Relaxed structures from a DFT study of an O vacancy near the interface of SiO2 on Si(001) (model 3)

They can include metastable forms and reference structures, such as a clean host or a free molecule. Learned potentials proposed many of the starting structures, and made any amorphous part.

A periodic cell (H6O68Si133, charge +2), relaxed in r2SCAN:
207
Lattice="10.8886 0 0 0 10.8886 0 0.5359 0.1607 30.0152" pbc="T T T"
O 2.769 8.177 0.091
O 8.276 2.682 0.204
Si 4.372 4.086 0.538
Si 1.602 7.087 0.506
Si 3.906 9.292 0.53
Si 1.247 1.263 0.633
Si 7.208 1.522 0.677
Si 7.411 7.351 0.713
Si 9.091 9.085 0.685
Si 9.387 3.768 0.753
Si 2.787 5.399 1.784
Si 2.805 0.021 1.901
Si 8.282 5.503 1.937
Si 0.053 8.197 1.921
Si 5.541 8.192 1.896
Si 5.638 2.747 1.994
Si 10.914 2.618 2.105
Si 8.264 10.829 2.06
Si 4.181 6.751 3.201
Si 4.196 1.369 3.27
Si 1.46 4.083 3.263
Si 6.941 4.14 3.342
Si 9.684 6.779 3.331
Si 1.432 9.558 3.278
Si 9.603 1.273 3.447
Si 6.805 9.55 3.364
Si 2.825 8.147 4.609
Si 5.503 0.036 4.735
Si 2.828 2.73 4.656
Si 8.264 2.732 4.733
Si 0.14 5.427 4.706
Si 5.526 5.463 4.688
Si 8.252 8.158 4.668
Si 0.119 10.842 4.771
Si 4.183 4.088 6.037
Si 1.494 6.808 6.035
Si 4.151 9.512 6.032
Si 1.475 1.367 6.051
Si 6.891 1.383 6.078
Si 9.657 4.072 6.065
Si 6.901 6.812 6.05
Si 9.609 9.495 6.073
Si 5.543 2.748 7.445
Si 8.278 5.439 7.421
Si 2.842 5.454 7.439
Si 11.002 8.145 7.429
Si 5.536 8.181 7.43
Si 2.816 10.881 7.431
Si 8.266 10.896 7.445
Si 11.006 2.712 7.455
Si 4.179 1.374 8.769
Si 9.632 1.359 8.819
Si 1.488 4.078 8.793
Si 6.924 4.094 8.802
Si 4.2 6.815 8.813
Si 9.647 6.786 8.781
Si 1.454 9.524 8.792
Si 6.891 9.545 8.796
Si 8.271 8.153 10.131
Si 2.857 2.729 10.182
Si 8.273 2.734 10.206
Si 11.013 5.427 10.166
Si 5.581 5.457 10.192
Si 2.826 8.186 10.189
Si 5.529 10.933 10.164
Si 10.999 10.878 10.192
Si 1.503 1.357 11.525
Si 1.488 6.774 11.528
Si 6.948 6.821 11.547
Si 9.606 9.496 11.504
Si 4.176 9.591 11.533
Si 6.856 1.403 11.555
Si 4.231 4.088 11.55
Si 9.662 4.095 11.553
Si 8.193 10.844 12.836
Si 11.052 2.716 12.892
Si 2.901 5.457 12.924
Si 10.949 8.093 12.86
Si 5.571 8.234 12.855
Si 5.553 2.778 13.025
Si 8.314 5.463 12.952
Si 2.842 10.932 12.979
Si 9.578 1.322 14.079
Si 4.277 6.898 14.241
Si 1.427 9.441 14.153
Si 1.557 4.065 14.259
Si 6.873 9.539 14.305
Si 4.194 1.411 14.421
Si 6.961 4.174 14.376
Si 9.656 6.802 14.367
Si 10.877 10.769 15.411
Si 8.376 2.683 15.564
Si 11.097 5.396 15.638
Si 2.809 8.181 15.565
Si 5.778 5.788 15.71
Si 8.264 8.212 15.697
Si 3.052 2.993 15.807
Si 5.566 10.908 15.753
O 1.053 0.944 16.062
Si 10.097 3.658 16.831
Si 4.231 4.651 16.924
Si 1.786 6.573 16.945
Si 7.265 1.181 16.988
Si 3.992 9.611 16.965
Si 9.411 9.787 16.957
Si 0.817 2.01 17.267
O 2.332 2.616 17.281
Si 6.941 7.149 17.338
O 3.018 5.627 17.469
O 8.348 10.932 17.475
H 3.064 10.545 17.664
O 5.049 4.046 18.187
H 9.669 4.048 18.185
O 1.074 7.23 18.247
O 6.794 2.06 18.275
O 10.002 9.02 18.273
O 11.2 1.15 18.538
Si 5.403 8.545 18.479
Si 6.341 3.461 18.959
O 7.575 4.521 19.017
Si 10.637 7.72 19.024
O 9.576 6.485 19.061
Si 8.005 6.077 19.287
O 5.971 9.888 19.252
O 4.931 7.519 19.679
Si 10.939 1.282 20.135
O 9.352 1.26 20.502
O 0.7 2.692 20.538
O 5.862 3.176 20.451
O 11.09 8.204 20.494
Si 5.654 10.491 20.736
O 4.645 0.857 20.755
O 0.717 10.857 20.828
O 7.755 6.384 20.879
O 3.26 3.028 21.02
O 7.046 0.123 21.334
Si 4.708 2.395 21.264
O 1.622 5.063 21.289
Si 4.672 7.74 21.282
Si 10.934 9.511 21.445
Si 1.768 3.441 21.489
Si 8.602 0.336 21.615
O 3.135 7.329 21.556
O 4.965 9.303 21.599
O 9.341 9.782 21.624
O 5.645 6.869 22.242
Si 2.347 6.117 22.281
Si 7.127 6.2 22.398
O 6.989 4.605 22.742
O 5.197 2.549 22.802
O 0.724 9.2 22.872
O 1.397 2.942 22.977
O 8.736 1.031 23.059
O 3.454 5.225 23.065
O 1.325 6.696 23.382
H 1.857 3.303 23.741
Si 6.183 3.519 23.651
O 9.824 7.577 23.899
Si 0.494 7.975 23.906
Si 8.377 7.062 24.39
Si 8.037 1.201 24.497
O 7.169 2.566 24.506
Si 3.857 5.104 24.614
O 5.284 4.37 24.697
O 7.109 10.783 24.83
O 2.674 4.189 25.259
O 3.942 6.569 25.274
O 7.77 8.267 25.346
O 8.616 5.752 25.364
O 0.973 8.411 25.382
O 9.245 1.361 25.565
H 2.542 10.405 25.554
O 5.305 8.842 25.698
Si 6.795 9.499 25.779
O 0.691 2.665 26.136
Si 1.922 9.327 26.33
Si 4.415 7.656 26.372
Si 10.086 2.227 26.627
Si 1.984 3.534 26.561
O 9.274 3.606 26.928
Si 8.892 5.189 26.857
O 3.087 8.368 26.974
O 3.085 2.584 27.273
O 6.918 10.107 27.307
O 5.264 4.114 27.375
O 10.133 6.017 27.548
O 5.269 6.818 27.491
O 1.017 9.986 27.508
O 1.595 4.744 27.56
O 5.354 1.399 27.675
O 7.54 5.418 27.722
O 10.296 1.232 27.908
Si 4.541 2.773 27.939
Si 5.958 5.444 28.013
Si 6.148 0.164 28.375
Si 11.393 5.527 28.447
Si 10.954 10.774 28.536
O 9.844 9.737 29.139
O 1.296 6.726 29.212
O 5.096 10.128 29.212
H 7.664 7.262 29.299
O 7.199 0.858 29.401
O 4.385 3.064 29.54
O 10.809 4.482 29.534
H 2.293 2.341 29.627
O 5.732 5.336 29.636
O 0.888 0.292 29.877

A periodic cell (H6O68Si133, charge +1, net moment 1 μB), relaxed in r2SCAN:
207
Lattice="10.8886 0 0 0 10.8886 0 0.5359 0.1607 30.0152" pbc="T T T"
O 2.79 8.176 0.104
O 8.293 2.684 0.217
Si 1.625 7.087 0.537
Si 4.392 4.088 0.572
Si 3.925 9.291 0.558
Si 1.271 1.269 0.667
Si 7.228 1.526 0.708
Si 7.435 7.357 0.743
Si 9.117 9.087 0.718
Si 9.404 3.768 0.779
Si 2.806 5.399 1.802
Si 2.827 0.021 1.922
Si 0.078 8.196 1.941
Si 5.561 8.196 1.916
Si 5.662 2.749 2.015
Si 8.306 5.504 1.956
Si 0.037 2.619 2.127
Si 8.283 10.833 2.078
Si 4.203 6.75 3.227
Si 4.217 1.371 3.295
Si 1.479 4.082 3.286
Si 1.453 9.558 3.306
Si 6.965 4.142 3.369
Si 9.706 6.78 3.354
Si 6.825 9.553 3.387
Si 9.623 1.27 3.476
Si 2.846 8.147 4.624
Si 2.848 2.731 4.673
Si 8.286 2.732 4.75
Si 0.161 5.427 4.724
Si 5.547 5.462 4.705
Si 8.273 8.16 4.682
Si 5.524 0.036 4.753
Si 0.14 10.844 4.79
Si 1.498 1.369 6.074
Si 6.912 1.385 6.1
Si 4.204 4.088 6.06
Si 9.679 4.072 6.087
Si 1.517 6.81 6.055
Si 6.923 6.813 6.069
Si 4.171 9.512 6.053
Si 9.63 9.495 6.094
Si 8.299 5.44 7.434
Si 0.133 8.146 7.44
Si 5.559 8.181 7.441
Si 2.837 10.883 7.444
Si 0.14 2.713 7.468
Si 5.563 2.748 7.458
Si 2.863 5.455 7.452
Si 8.288 10.897 7.456
Si 4.201 1.373 8.787
Si 9.655 1.359 8.836
Si 1.509 4.079 8.811
Si 6.946 4.094 8.819
Si 4.222 6.816 8.83
Si 9.669 6.786 8.798
Si 1.474 9.524 8.808
Si 6.914 9.546 8.813
Si 8.293 8.154 10.139
Si 2.878 2.73 10.19
Si 8.295 2.734 10.213
Si 11.034 5.428 10.175
Si 5.602 5.457 10.2
Si 2.847 8.187 10.196
Si 5.551 10.934 10.172
Si 11.021 10.879 10.201
Si 1.526 1.357 11.54
Si 1.51 6.775 11.54
Si 9.628 9.496 11.517
Si 4.199 9.591 11.546
Si 6.88 1.401 11.567
Si 4.253 4.088 11.563
Si 9.685 4.094 11.567
Si 6.97 6.821 11.559
Si 8.216 10.844 12.842
Si 11.073 2.718 12.895
Si 2.924 5.459 12.929
Si 10.972 8.093 12.865
Si 5.593 8.234 12.857
Si 5.575 2.777 13.028
Si 8.336 5.464 12.956
Si 2.864 10.932 12.984
Si 9.605 1.319 14.089
Si 4.302 6.899 14.249
Si 1.449 9.44 14.163
Si 1.581 4.065 14.267
Si 6.896 9.537 14.312
Si 4.218 1.411 14.431
Si 6.983 4.173 14.383
Si 9.678 6.802 14.374
Si 10.901 10.768 15.415
Si 8.397 2.683 15.564
Si 11.119 5.397 15.639
Si 2.832 8.181 15.568
Si 5.8 5.785 15.712
Si 8.285 8.211 15.7
Si 3.073 2.991 15.808
Si 5.589 10.907 15.757
O 1.08 0.931 16.086
Si 10.12 3.656 16.831
Si 4.252 4.65 16.923
Si 1.809 6.571 16.945
Si 7.288 1.18 16.988
Si 4.014 9.61 16.973
Si 9.432 9.785 16.956
Si 0.84 2.014 17.271
O 2.354 2.618 17.29
Si 6.96 7.15 17.344
O 3.041 5.625 17.477
O 8.372 10.933 17.484
H 3.09 10.545 17.676
O 5.068 4.046 18.194
H 9.691 4.047 18.186
O 6.818 2.059 18.282
O 1.096 7.226 18.253
O 10.022 9.02 18.279
Si 5.423 8.543 18.481
O 0.336 1.166 18.555
Si 6.361 3.459 18.959
O 7.595 4.52 19.032
Si 10.658 7.719 19.023
O 9.597 6.484 19.074
Si 8.023 6.08 19.289
O 5.997 9.882 19.268
O 4.95 7.521 19.691
Si 10.958 1.285 20.148
O 9.371 1.26 20.517
O 5.881 3.173 20.455
O 11.112 8.204 20.497
O 0.715 2.691 20.574
Si 5.676 10.487 20.745
O 4.665 0.854 20.768
O 0.734 10.857 20.839
O 7.778 6.384 20.889
O 3.281 3.024 21.036
Si 4.732 2.393 21.271
O 1.644 5.06 21.312
Si 4.694 7.74 21.29
O 7.064 0.122 21.352
Si 10.953 9.507 21.447
Si 1.791 3.438 21.513
Si 8.622 0.332 21.626
O 3.158 7.327 21.573
O 4.985 9.303 21.613
O 9.359 9.777 21.629
Si 2.371 6.117 22.3
O 5.667 6.868 22.253
Si 7.15 6.202 22.406
O 5.222 2.549 22.808
O 7.012 4.606 22.754
O 0.74 9.198 22.877
O 1.431 2.942 23.005
O 8.761 1.019 23.074
O 3.476 5.226 23.087
O 1.345 6.698 23.398
Si 6.207 3.518 23.66
H 1.889 3.308 23.768
O 9.844 7.58 23.915
Si 0.513 7.979 23.918
Si 8.397 7.064 24.409
Si 8.063 1.198 24.512
O 7.194 2.564 24.512
Si 3.881 5.103 24.635
O 5.307 4.365 24.709
O 7.132 10.784 24.85
O 2.698 4.19 25.281
O 3.971 6.569 25.291
O 8.64 5.755 25.382
O 7.79 8.27 25.364
O 0.996 8.42 25.39
O 9.272 1.365 25.576
H 2.567 10.406 25.575
O 5.326 8.843 25.72
Si 6.816 9.502 25.804
O 0.714 2.668 26.157
Si 1.942 9.329 26.349
Si 4.438 7.655 26.394
Si 10.108 2.227 26.648
Si 2.006 3.537 26.588
O 9.293 3.606 26.938
Si 8.915 5.191 26.878
O 3.104 8.365 26.986
O 3.109 2.587 27.294
O 6.938 10.112 27.328
O 5.285 4.116 27.392
O 5.29 6.817 27.51
O 1.032 9.989 27.52
O 1.615 4.75 27.579
O 10.157 6.016 27.565
O 5.374 1.399 27.694
O 7.559 5.419 27.735
O 10.314 1.229 27.921
Si 4.565 2.775 27.966
Si 5.979 5.442 28.04
Si 6.167 0.165 28.405
Si 0.525 5.527 28.476
Si 10.976 10.776 28.561
O 1.316 6.726 29.237
O 9.871 9.74 29.164
O 5.114 10.126 29.232
H 7.69 7.27 29.326
O 7.218 0.862 29.424
O 10.824 4.475 29.549
O 4.411 3.067 29.562
H 2.319 2.355 29.668
O 5.754 5.334 29.657
O 0.924 0.302 29.885

A periodic cell (H6O68Si133), relaxed in r2SCAN:
207
Lattice="10.8886 0 0 0 10.8886 0 0.5359 0.1607 30.0152" pbc="T T T"
O 2.8 8.18 0.112
O 8.299 2.692 0.224
Si 4.401 4.095 0.602
Si 1.637 7.092 0.565
Si 3.932 9.295 0.582
Si 1.283 1.28 0.697
Si 7.236 1.534 0.735
Si 9.131 9.094 0.746
Si 9.408 3.772 0.801
Si 7.448 7.368 0.768
Si 2.813 5.404 1.816
Si 2.837 0.025 1.939
Si 5.568 8.204 1.931
Si 5.673 2.757 2.031
Si 8.318 5.509 1.968
Si 0.091 8.199 1.956
Si 0.037 2.624 2.145
Si 8.29 10.841 2.091
Si 4.213 6.755 3.249
Si 4.226 1.378 3.315
Si 1.487 4.085 3.305
Si 1.462 9.563 3.33
Si 6.977 4.149 3.391
Si 9.716 6.784 3.372
Si 6.834 9.56 3.405
Si 9.63 1.271 3.502
Si 2.855 8.151 4.632
Si 2.857 2.736 4.683
Si 0.169 5.432 4.735
Si 5.556 5.464 4.715
Si 8.282 8.165 4.689
Si 5.533 0.041 4.765
Si 8.296 2.736 4.758
Si 0.15 10.85 4.802
Si 1.507 1.375 6.091
Si 6.921 1.392 6.115
Si 4.212 4.092 6.077
Si 9.687 4.075 6.103
Si 1.526 6.815 6.071
Si 6.933 6.819 6.083
Si 4.179 9.516 6.068
Si 9.638 9.498 6.108
Si 8.307 5.445 7.438
Si 0.14 8.151 7.444
Si 5.569 8.186 7.446
Si 2.846 10.888 7.449
Si 0.149 2.719 7.474
Si 5.571 2.752 7.464
Si 2.872 5.46 7.457
Si 8.297 10.901 7.46
Si 4.21 1.376 8.798
Si 9.663 1.364 8.846
Si 1.517 4.085 8.822
Si 6.954 4.099 8.829
Si 4.232 6.821 8.839
Si 9.678 6.79 8.808
Si 1.482 9.529 8.817
Si 6.923 9.552 8.822
Si 8.302 8.159 10.14
Si 2.886 2.734 10.19
Si 8.304 2.739 10.214
Si 11.041 5.433 10.177
Si 5.61 5.462 10.201
Si 2.856 8.193 10.195
Si 5.56 10.938 10.175
Si 11.029 10.883 10.203
Si 1.534 1.362 11.546
Si 1.519 6.781 11.545
Si 9.637 9.5 11.522
Si 6.891 1.404 11.573
Si 4.261 4.092 11.568
Si 9.694 4.098 11.573
Si 6.979 6.826 11.564
Si 4.208 9.595 11.552
Si 8.226 10.849 12.843
Si 11.082 2.723 12.894
Si 2.933 5.464 12.927
Si 10.981 8.098 12.864
Si 5.602 8.239 12.856
Si 5.583 2.781 13.026
Si 8.344 5.468 12.955
Si 2.873 10.937 12.984
Si 9.616 1.322 14.094
Si 1.456 9.444 14.167
Si 1.59 4.07 14.269
Si 4.312 6.904 14.251
Si 6.904 9.541 14.313
Si 4.227 1.416 14.434
Si 6.992 4.177 14.384
Si 9.687 6.806 14.374
Si 10.911 10.772 15.417
Si 8.404 2.688 15.563
Si 11.129 5.403 15.638
Si 2.841 8.184 15.567
Si 5.809 5.788 15.712
Si 8.295 8.215 15.698
Si 3.082 2.996 15.805
Si 5.599 10.912 15.757
O 1.094 0.923 16.103
Si 10.129 3.66 16.828
Si 4.26 4.654 16.921
Si 1.819 6.575 16.943
Si 7.299 1.185 16.987
Si 4.024 9.613 16.974
Si 9.44 9.79 16.953
Si 0.85 2.021 17.271
O 2.364 2.625 17.293
Si 6.97 7.157 17.344
O 3.051 5.63 17.483
O 8.383 10.938 17.491
H 3.103 10.545 17.686
H 9.704 4.047 18.186
O 5.075 4.05 18.198
O 6.83 2.063 18.287
O 1.107 7.229 18.256
O 10.03 9.026 18.282
Si 5.434 8.548 18.48
O 0.349 1.185 18.568
Si 6.371 3.465 18.958
O 7.604 4.527 19.041
Si 10.668 7.725 19.021
O 9.607 6.49 19.084
Si 8.031 6.089 19.291
O 6.01 9.885 19.275
O 4.962 7.528 19.697
Si 10.967 1.295 20.156
O 9.38 1.268 20.529
O 5.893 3.178 20.456
O 11.124 8.21 20.498
O 0.722 2.697 20.6
Si 5.687 10.492 20.748
O 4.676 0.859 20.773
O 0.741 10.864 20.845
O 7.791 6.388 20.898
O 3.293 3.029 21.041
Si 4.745 2.4 21.273
O 1.658 5.064 21.332
Si 4.709 7.746 21.295
O 7.072 0.132 21.36
Si 10.96 9.511 21.447
Si 1.806 3.442 21.53
Si 8.631 0.336 21.633
O 3.172 7.331 21.583
O 4.996 9.31 21.62
O 9.366 9.779 21.627
Si 2.386 6.125 22.316
O 5.68 6.877 22.26
Si 7.164 6.21 22.413
O 5.234 2.556 22.811
O 7.02 4.615 22.765
O 0.745 9.205 22.879
O 1.458 2.941 23.023
O 8.773 1.013 23.086
O 3.488 5.234 23.105
O 1.357 6.71 23.408
Si 6.217 3.523 23.668
H 1.901 3.322 23.789
O 9.856 7.587 23.927
Si 0.524 7.991 23.927
Si 8.409 7.072 24.426
Si 8.076 1.201 24.524
O 7.207 2.567 24.512
O 5.316 4.362 24.72
Si 3.892 5.107 24.655
O 7.144 10.79 24.865
O 2.705 4.197 25.297
O 3.989 6.573 25.306
O 8.652 5.764 25.397
O 7.803 8.281 25.378
O 1.009 8.437 25.395
O 9.287 1.376 25.581
H 2.582 10.416 25.594
O 5.338 8.847 25.735
Si 6.826 9.511 25.826
O 0.725 2.678 26.173
Si 4.45 7.66 26.414
Si 1.951 9.34 26.366
Si 2.017 3.546 26.61
Si 10.118 2.233 26.664
O 9.299 3.612 26.945
Si 8.925 5.198 26.897
O 3.112 8.369 26.995
O 3.121 2.596 27.308
O 6.946 10.124 27.345
O 5.294 4.124 27.405
O 5.302 6.823 27.526
O 1.036 9.996 27.528
O 1.624 4.761 27.593
O 10.17 6.019 27.579
O 5.382 1.405 27.709
O 7.567 5.426 27.744
O 10.32 1.23 27.93
Si 4.576 2.783 27.989
Si 5.988 5.447 28.064
Si 6.173 0.173 28.432
Si 0.534 5.532 28.503
Si 10.986 10.782 28.583
O 9.886 9.746 29.184
O 5.121 10.129 29.246
O 1.325 6.73 29.257
H 7.704 7.284 29.348
O 7.226 0.872 29.441
O 4.424 3.078 29.578
O 10.83 4.471 29.559
H 2.333 2.371 29.703
O 5.764 5.338 29.675
O 0.946 0.318 29.889

A periodic cell (H6O68Si133, charge +2), relaxed in r2SCAN:
207
Lattice="10.8886 0 0 0 10.8886 0 0.5359 0.1607 30.0152" pbc="T T T"
O 2.782 8.238 0.137
O 8.262 2.781 0.228
Si 1.638 7.148 0.603
Si 3.904 9.352 0.638
Si 1.32 1.303 0.681
Si 7.452 7.43 0.748
Si 9.177 9.126 0.698
Si 7.216 1.64 0.817
Si 9.362 3.878 0.78
Si 4.386 4.071 0.751
Si 2.78 5.435 1.844
Si 5.564 8.246 1.917
Si 2.827 0.078 1.99
Si 8.285 5.58 1.988
Si 0.076 8.239 1.983
Si 8.302 10.882 2.041
Si 10.904 2.675 2.063
Si 5.67 2.789 2.169
Si 4.193 6.81 3.242
Si 1.438 4.113 3.295
Si 1.431 9.621 3.347
Si 4.2 1.405 3.38
Si 6.961 4.236 3.441
Si 9.69 6.834 3.389
Si 6.834 9.609 3.373
Si 9.604 1.345 3.456
Si 2.826 8.199 4.622
Si 2.808 2.783 4.689
Si 0.129 5.461 4.73
Si 5.512 5.533 4.731
Si 8.249 8.218 4.682
Si 0.103 0.034 4.782
Si 5.523 0.058 4.767
Si 8.273 2.786 4.752
Si 1.487 6.86 6.044
Si 1.455 1.428 6.087
Si 6.885 1.438 6.096
Si 4.16 4.147 6.066
Si 9.644 4.122 6.102
Si 6.891 6.883 6.079
Si 4.146 9.552 6.057
Si 9.594 9.564 6.085
Si 2.797 0.04 7.418
Si 8.246 0.062 7.44
Si 5.514 2.791 7.431
Si 2.817 5.51 7.437
Si 8.25 5.492 7.42
Si 5.519 8.23 7.438
Si 10.983 8.202 7.403
Si 10.983 2.768 7.467
Si 4.143 1.423 8.763
Si 9.597 1.415 8.82
Si 1.454 4.146 8.797
Si 6.883 4.139 8.794
Si 9.627 6.848 8.765
Si 4.172 6.867 8.812
Si 1.429 9.575 8.781
Si 6.865 9.604 8.795
Si 5.485 0.09 10.13
Si 2.806 2.778 10.146
Si 10.971 5.493 10.144
Si 8.248 8.208 10.094
Si 8.223 2.782 10.178
Si 5.53 5.492 10.159
Si 2.792 8.233 10.158
Si 10.965 10.932 10.153
Si 1.439 1.422 11.5
Si 6.794 1.449 11.523
Si 4.157 4.135 11.523
Si 9.61 4.152 11.518
Si 1.441 6.844 11.512
Si 6.923 6.849 11.481
Si 4.136 9.636 11.505
Si 9.572 9.564 11.47
Si 5.551 8.247 12.754
Si 10.916 8.184 12.821
Si 8.143 10.903 12.776
Si 2.781 0.104 12.908
Si 10.964 2.774 12.852
Si 2.814 5.491 12.889
Si 8.261 5.504 12.9
Si 5.467 2.816 12.961
Si 9.491 1.389 14.063
Si 4.255 6.914 14.132
Si 1.367 9.556 14.133
Si 6.854 9.539 14.199
Si 1.446 4.1 14.255
Si 6.889 4.188 14.295
Si 9.613 6.865 14.285
Si 4.094 1.465 14.363
Si 2.818 8.24 15.392
Si 10.786 10.876 15.387
Si 5.513 10.914 15.546
Si 8.216 2.712 15.573
Si 11.011 5.512 15.627
Si 5.678 5.733 15.612
Si 8.26 8.253 15.623
Si 2.897 2.998 15.778
O 0.813 1.125 16.142
Si 9.912 3.791 16.778
Si 4.105 4.64 16.848
Si 1.81 6.701 16.801
Si 4.034 9.621 16.8
Si 7.07 1.12 16.914
Si 9.344 9.865 16.915
Si 6.937 7.06 17.148
O 2.173 2.738 17.305
Si 0.667 2.135 17.395
O 2.937 5.672 17.374
O 8.209 10.941 17.444
H 3.147 10.51 17.609
H 8.99 4.493 18.037
O 1.269 7.581 18.059
O 6.296 1.77 18.192
O 4.832 4.009 18.16
Si 5.36 8.476 18.313
O 10.073 9.261 18.265
O 11.131 1.252 18.674
Si 8.424 5.949 18.727
O 9.832 6.698 18.759
Si 10.834 7.965 18.868
Si 5.502 2.869 19.06
O 4.58 7.382 19.242
O 5.811 9.686 19.347
O 4.376 2.211 19.997
O 6.583 3.578 20.017
Si 10.735 1.177 20.241
O 8.041 5.621 20.268
O 9.127 0.974 20.433
O 0.379 8.201 20.401
Si 4.643 7.125 20.835
O 0.375 2.564 20.852
Si 5.571 9.933 20.945
Si 6.816 4.814 21.013
O 0.558 10.788 20.965
O 5.586 5.846 21.125
O 3.127 6.849 21.311
O 4.371 10.937 21.389
Si 4.183 1.664 21.506
Si 10.865 9.349 21.456
O 9.243 9.437 21.468
O 6.916 10.642 21.488
O 5.253 8.457 21.559
Si 8.495 10.874 21.568
O 1.718 4.609 21.695
O 2.722 2.107 22.023
Si 1.39 3.044 22.013
Si 2.495 5.834 22.391
O 5.278 2.289 22.529
O 7.116 4.192 22.483
O 0.498 8.986 22.933
O 8.889 0.628 22.994
O 3.758 5.221 23.177
O 0.576 2.904 23.391
O 1.571 6.647 23.445
Si 6.281 3.162 23.45
Si 0.954 7.979 24.094
H 0.998 2.704 24.23
O 7.246 2.178 24.298
Si 8.305 0.969 24.443
O 5.494 4.007 24.593
Si 4.205 4.969 24.691
O 10.577 7.485 25.01
O 1.921 8.763 25.1
O 7.652 10.503 25.065
O 9.535 1.438 25.38
O 2.933 4.24 25.387
O 4.509 6.385 25.401
O 8.609 5.772 25.715
O 6.004 8.55 25.797
Si 9.453 7.137 26.048
O 0.907 2.684 26.087
H 3.201 10.688 26.114
Si 7.292 9.435 26.218
Si 4.928 7.525 26.462
O 8.556 8.389 26.453
Si 2.526 9.432 26.451
Si 10.345 2.118 26.571
Si 2.112 3.638 26.616
O 9.522 3.471 27.022
O 3.63 8.346 26.986
Si 8.901 4.925 27.082
O 3.089 2.717 27.488
O 5.317 4.145 27.503
O 1.497 4.872 27.474
O 10.11 6.205 27.465
O 1.315 9.763 27.503
O 7.008 10.237 27.58
O 10.57 1.024 27.731
O 5.326 1.436 27.711
O 5.671 6.774 27.695
Si 4.58 2.814 28.095
O 7.696 5.051 28.095
Si 6.102 5.342 28.281
Si 6.112 0.28 28.548
Si 0.545 5.665 28.488
Si 11.239 10.629 28.502
O 10.089 9.659 29.119
O 1.346 6.825 29.228
H 7.723 7.307 29.329
O 5.04 10.227 29.3
O 10.617 4.671 29.43
O 7.101 1.056 29.538
H 2.36 2.444 29.733
O 4.486 3.054 29.687
O 1.147 0.287 29.784
O 5.801 5.303 29.859
